Relaxed structures: ZrNbSb

In ZrNbSb, a fraction x of the Sb atoms was replaced by Bi. Every composition used one cell of 12 atoms with 4 of these sites, and the atoms and the lattice relaxed.

ZrNbSb (Fmmm), relaxed in r2SCAN:
{"group": "Fmmm", "cell": {"a": 5.82, "b": 5.831, "c": 14.994}, "sites": [["Nb", "8e", 0.25, 0.25, 0], ["Sb", "8i", 0, 0, 0.3615], ["Zr", "8i", 0, 0, 0.1658]]}

ZrNbSb (Fmmm), relaxed in PBEsol:
{"group": "Fmmm", "cell": {"a": 5.753, "b": 5.764, "c": 14.897}, "sites": [["Nb", "8e", 0.25, 0.25, 0], ["Sb", "8i", 0, 0, 0.1381], ["Zr", "8i", 0, 0, 0.3332]]}

ZrNbSb (Fmmm), relaxed in r2SCAN+SOC:
{"group": "Fmmm", "cell": {"a": 5.82, "b": 5.83, "c": 14.993}, "sites": [["Nb", "8e", 0.25, 0.25, 0], ["Sb", "8i", 0, 0, 0.1384], ["Zr", "8i", 0, 0, 0.3342]]}

ZrNbSb (Fmmm), relaxed in HSE06:
{"group": "Fmmm", "cell": {"a": 5.785, "b": 5.794, "c": 14.942}, "sites": [["Nb", "8e", 0.25, 0.25, 0], ["Sb", "8i", 0, 0, 0.3624], ["Zr", "8i", 0, 0, 0.1671]]}

Zr4Nb4BiSb3 (Amm2), relaxed in PBEsol:
{"group": "Amm2", "cell": {"a": 5.793, "b": 5.802, "c": 14.906}, "sites": [["Bi", "2a", 0, 0, 0.3594], ["Nb", "8f", 0.251, 0.2494, 0.001], ["Sb", "2a", 0, 0, 0.6382], ["Sb", "2b", 0.5, 0, 0.139], ["Sb", "2b", 0.5, 0, 0.8624], ["Zr", "2a", 0, 0, 0.1619], ["Zr", "2a", 0, 0, 0.834], ["Zr", "2b", 0.5, 0, 0.3346], ["Zr", "2b", 0.5, 0, 0.6663]]}

Zr2Nb2BiSb (Cmcm), relaxed in PBEsol:
{"group": "Cmcm", "cell": {"a": 5.842, "b": 14.911, "c": 5.836}, "sites": [["Bi", "4c", 0, 0.3918, 0.25], ["Nb", "8d", 0.25, 0.25, 0], ["Sb", "4c", 0, 0.1124, 0.25], ["Zr", "4c", 0, 0.0846, 0.75], ["Zr", "4c", 0, 0.4098, 0.75]]}

Zr2Nb2BiSb (Cmcm), relaxed in r2SCAN+SOC:
{"group": "Cmcm", "cell": {"a": 5.907, "b": 15.001, "c": 5.901}, "sites": [["Bi", "4c", 0, 0.3923, 0.25], ["Nb", "8d", 0.25, 0.25, 0], ["Sb", "4c", 0, 0.112, 0.25], ["Zr", "4c", 0, 0.0859, 0.75], ["Zr", "4c", 0, 0.4085, 0.75]]}

Zr2Nb2BiSb (Cmcm), relaxed in HSE06:
{"group": "Cmcm", "cell": {"a": 5.865, "b": 14.973, "c": 5.86}, "sites": [["Bi", "4c", 0, 0.391, 0.25], ["Nb", "8d", 0.25, 0.25, 0], ["Sb", "4c", 0, 0.113, 0.25], ["Zr", "4c", 0, 0.0838, 0.75], ["Zr", "4c", 0, 0.4108, 0.75]]}

Zr4Nb4Bi3Sb (Amm2), relaxed in PBEsol:
{"group": "Amm2", "cell": {"a": 5.875, "b": 5.882, "c": 14.919}, "sites": [["Bi", "2a", 0, 0, 0.3587], ["Bi", "2b", 0.5, 0, 0.1421], ["Bi", "2b", 0.5, 0, 0.8596], ["Nb", "8f", 0.249, 0.2495, 0.501], ["Sb", "2a", 0, 0, 0.6384], ["Zr", "2a", 0, 0, 0.1592], ["Zr", "2a", 0, 0, 0.8363], ["Zr", "2b", 0.5, 0, 0.3417], ["Zr", "2b", 0.5, 0, 0.66]]}

ZrNbBi (Fmmm), relaxed in r2SCAN:
{"group": "Fmmm", "cell": {"a": 5.994, "b": 6.001, "c": 15.005}, "sites": [["Bi", "8i", 0, 0, 0.3578], ["Nb", "8e", 0.25, 0.25, 0], ["Zr", "8i", 0, 0, 0.1554]]}

ZrNbBi (Fmmm), relaxed in PBEsol:
{"group": "Fmmm", "cell": {"a": 5.922, "b": 5.93, "c": 14.913}, "sites": [["Bi", "8i", 0, 0, 0.1418], ["Nb", "8e", 0.25, 0.25, 0], ["Zr", "8i", 0, 0, 0.3429]]}

ZrNbBi (Fmmm), relaxed in r2SCAN+SOC:
{"group": "Fmmm", "cell": {"a": 5.99, "b": 5.997, "c": 14.996}, "sites": [["Bi", "8i", 0, 0, 0.1424], ["Nb", "8e", 0.25, 0.25, 0], ["Zr", "8i", 0, 0, 0.3448]]}
